Relaxed structures from a DFT study of the aqueous cleavage of the Si-O bond of Si(OH)3-OB(OH)3⁻ (a cluster model of borosilicate glass) by water; 3 further explicit waters

They can include metastable forms and fragments. Learned potentials proposed many of the starting structures.

The reactants' complex (1 B, 14 H, 11 O and 1 Si atoms, charge -1, singlet), relaxed in B3LYP-D4 in a continuum of water:
27
pbc="F F F"
O 1.807 0.402 -0.357
B 0.937 -0.662 -0.969
O 1.243 -0.877 -2.379
O 1.185 -1.965 -0.314
O -0.44 -0.174 -0.792
Si -1.67 -0.461 0.211
O -2.545 -1.789 -0.193
O -2.756 0.765 0.118
O -1.127 -0.669 1.752
O 0.825 2.898 -0.739
O 1.184 0.688 2.249
O -1.511 3.121 0.649
O -0.758 -3.775 -0.774
H 2.74 0.251 -0.564
H 0.962 -0.114 -2.901
H 1.205 -1.867 0.648
H -2.001 -2.585 -0.42
H -2.371 1.658 0.316
H -0.304 -0.178 2.005
H -1.292 3.164 1.592
H 1.801 0.18 2.798
H 0.019 -3.161 -0.657
H 1.509 3.518 -0.449
H 1.523 0.593 1.319
H -0.636 3.054 0.184
H -0.755 -4.011 -1.714
H 1.224 1.996 -0.617

The products' complex (1 B, 14 H, 11 O and 1 Si atoms, charge -1, singlet), relaxed in B3LYP-D4 in a continuum of water:
27
pbc="F F F"
O 1.576 -1.769 0.123
B 1.314 -0.428 -0.458
O 1.056 0.589 0.585
O 2.477 0.055 -1.241
O 0.106 -0.6 -1.272
Si -1.822 -1.817 1.491
O -2.902 -2.882 2.123
O -2.3 -0.398 2.152
O -0.313 -2.252 1.947
O -0.887 1.999 -1.97
O -1.932 -1.797 -0.139
O -1.276 1.776 0.855
O 1.839 2.492 -2.256
H 2.445 -1.791 0.547
H 1.861 0.853 1.051
H 2.707 -0.576 -1.938
H -2.721 -3.825 2.006
H -1.98 0.432 1.716
H 0.426 -2.098 1.289
H -0.231 0.26 -1.596
H -1.112 2.091 -1.021
H 2.214 3.152 -1.654
H -1.163 -1.353 -0.618
H -0.348 1.4 0.81
H -1.212 2.574 1.401
H 0.049 2.299 -2.043
H 2.128 1.614 -1.888

An intermediate (1 B, 14 H, 11 O and 1 Si atoms, charge -1, singlet), relaxed in B3LYP-D4 in a continuum of water:
27
pbc="F F F"
O 0.817 0.738 2.017
B 1.712 0.376 0.702
O 2.806 1.321 0.721
O 2.18 -0.982 0.887
O 0.845 0.454 -0.431
Si -0.563 1.239 -0.831
O -0.456 2.646 -1.772
O -0.818 0.219 -2.279
O -2.001 0.598 -0.183
O -1.268 -0.941 2.078
O -0.536 2.314 0.627
O -0.934 -2.428 -1.816
O 0.154 -2.841 0.701
H 0.247 1.519 1.651
H 2.522 2.192 0.413
H 2.836 -1.051 1.595
H -0.527 2.481 -2.722
H -0.08 0.253 -2.903
H -2.394 -0.075 -0.757
H -1.664 -0.422 1.342
H 0.125 0.029 2.175
H -0.218 -2.716 -0.205
H -0.073 3.146 0.456
H -0.919 -1.445 -1.99
H -1.871 -2.674 -1.843
H -0.853 -1.717 1.624
H 0.932 -2.235 0.742

An intermediate (1 B, 14 H, 11 O and 1 Si atoms, charge -1, singlet), relaxed in B3LYP-D4 in a continuum of water:
27
pbc="F F F"
O 1.607 -2.372 -0.347
B 1.455 -0.91 -0.382
O 1.689 -0.283 0.927
O 2.338 -0.348 -1.386
O -0.007 -0.698 -0.795
Si -1.59 -1.207 0.167
O -3.082 -1.615 0.949
O -2.386 -0.592 -1.174
O -0.971 -2.746 0.278
O -0.239 1.742 -1.99
O -1.078 -0.095 1.349
O 2.278 2.348 0.93
O -0.493 2.544 0.605
H 2.275 -2.63 0.303
H 0.841 -0.229 1.407
H 2.352 0.619 -1.342
H -2.991 -2.28 1.645
H -3.347 -0.67 -1.093
H -0.016 -2.811 0.037
H -0.115 0.153 -1.293
H -1.073 1.832 -2.474
H -0.728 1.636 0.903
H -1.668 -0.073 2.117
H 2.147 1.361 0.902
H 2.728 2.564 0.1
H -0.404 2.161 -1.106
H 0.479 2.598 0.76
